Lu2NO (R-3m)

This crystal was built from Sc2NO (R-3m; itself a constructed crystal) by replacing Sc by Lu.

Our DFT code relaxed the cell in r2SCAN, with our DFT code's soft PAW datasets, plane waves to 500 eV, Gaussian smearing of 0.1 eV. A copy was also relaxed with the hybrid HSE06 (our DFT code).

Computing times, on virtual CPUs of a shared AMD EPYC server
Method | k-points | One run
r2SCAN (our DFT code) | 14×14×14 | 57 s on 1 CPU
MS2 (VASP) | 14×14×14 | not given
HSE06 (our DFT code) | 11×11×11 | 27 s on 8 CPUs
One run is the wall time to compute the 4-atom cell from scratch, at fixed geometry with those k-points, plus any analysis of its bands, orbitals and charges, which differs between methods.

The plasma energy is the unscreened one, from the bands' slopes on the Fermi surface, which was sampled on a fine grid of its own, and not on the k-mesh. It is not the plasmon's energy, which is shifted by transitions between bands. Among metals that have been measured, Drude fits to optical data mostly come within 10% of such values for simple and noble metals. They are up to about 40% lower for transition metals and their compounds, and lower still for strongly correlated ones. The mean over directions is a root mean square. The resistivity is only the part that phonons cause in a perfect, ordered crystal, by the Boltzmann equation with harmonic phonons and no thermal expansion. In tests, half of 74 compounds measured 1.1 to 2 times r2SCAN's value, or 1.2 to 2.1 times PBEsol's, in part from their defects. A quarter measured more, carbides often several times as much, and a few about a third less than was computed. Oxides are less sure: in IrO₂, both functionals give only about a quarter of a clean crystal's value. The mean over directions is the inverse of the mean conductivity, and is near a polycrystal's value. HSE06 tends to make a metal's bands too wide and its moments too large, so a GGA is often nearer to measurement.

The crystal is trigonal (R-3m). Its primitive cell in extended XYZ format, in Å:
4
Lattice="-3.3158 0 0 1.6579 -2.8715 0 1.6579 0.9572 5.4378" pbc="T T T"
N 1.658 -0.957 2.719
O 0 0 0
Lu 0 0 4.019
Lu 0 -1.914 1.419

Formation energy (eV/atom): r2SCAN gives −2.594, HSE06 gives −2.392
Volume per atom (Å³): r2SCAN gives 12.94, HSE06 gives 13.07
Resistivity from phonons at 300 K (mean over directions), in μΩ cm: r2SCAN gives 13.7
Drude plasma energy (mean over directions), in eV: r2SCAN gives 6.14

It has no band gap in r2SCAN, and the states at the Fermi level are mainly Lu d. It has none in HSE06 either.

At 0 K, r2SCAN finds no imaginary vibration in a supercell of 500 atoms.